Relaxed point defects in KCuS (Pnma)

Each is one defect in a periodic cell, named by the atoms that it adds and removes. Nearby atoms may have rearranged, and its site needn't be the most stable one. Unless it was free, the lattice is the bulk crystal's, which may come from another functional.

One Cu vacancy (Cu23K24S24, net moment 0.6 μB), relaxed in r2SCAN:
71
Lattice="-10.7684 0 6.2478 -10.7684 0 -6.2478 -21.5368 -15.7316 0" pbc="T T T"
S -31.238 -14.259 -4.82
S -25.974 -9.179 -4.526
S -15.229 -3.938 -4.514
K -9.163 -1.213 -3.439
K -19.892 -6.542 -3.254
K -30.603 -11.747 -3.171
K -33.863 -14.407 -3.128
Cu -26.865 -13.108 -3.074
Cu -26.895 -10.487 -3.101
Cu -16.153 -7.866 -3.124
Cu -16.183 -5.249 -3.12
Cu -16.169 -2.619 -3.113
Cu -5.384 0 -3.124
K -23.196 -9.217 -3.035
K -12.437 -3.916 -3.024
S -6.418 -1.315 -1.791
S -27.816 -11.792 -1.677
S -17.133 -6.572 -1.728
S -17.105 -1.298 -1.714
S -33.266 -11.801 -1.375
S -22.456 -11.759 -1.364
S -22.514 -6.611 -1.431
S -11.739 -6.56 -1.395
S -11.693 -1.299 -1.43
K -17.853 -3.928 -0.15
K -39.319 -14.391 -0.061
K -28.614 -14.446 -0.125
K -28.556 -9.173 -0.101
K -17.811 -9.198 -0.115
K -7.058 -3.902 -0.14
Cu -21.655 -2.767 -0.088
Cu -32.327 -13.116 0.03
Cu -32.302 -10.49 0.013
Cu -21.509 -10.434 0.028
Cu -21.537 -7.866 0
Cu -10.768 -7.866 0
Cu -21.564 -5.297 -0.028
Cu -10.772 -5.241 -0.013
Cu -10.747 -2.615 -0.03
Cu -10.768 0 0
Cu -21.419 -12.965 0.088
K -36.016 -11.83 0.14
K -14.518 -6.558 0.101
K -25.262 -6.533 0.115
K -14.46 -1.285 0.125
K -3.755 -1.34 0.061
K -25.22 -11.804 0.15
S -31.38 -14.432 1.43
S -31.335 -9.172 1.395
S -20.56 -9.121 1.431
S -20.618 -3.972 1.364
S -9.808 -3.931 1.375
S -25.969 -14.434 1.714
S -25.94 -9.16 1.728
S -15.257 -3.94 1.677
S -36.656 -14.416 1.791
K -30.636 -11.816 3.024
K -19.877 -6.514 3.035
Cu -26.905 -13.112 3.113
Cu -26.89 -10.482 3.12
Cu -16.153 -7.866 3.124
Cu -16.179 -5.245 3.101
Cu -16.209 -2.623 3.074
K -9.21 -1.325 3.128
Cu -5.384 0 3.124
K -12.471 -3.985 3.171
K -23.182 -9.19 3.254
K -33.911 -14.518 3.439
S -27.844 -11.794 4.514
S -17.099 -6.553 4.526
S -11.835 -1.473 4.82
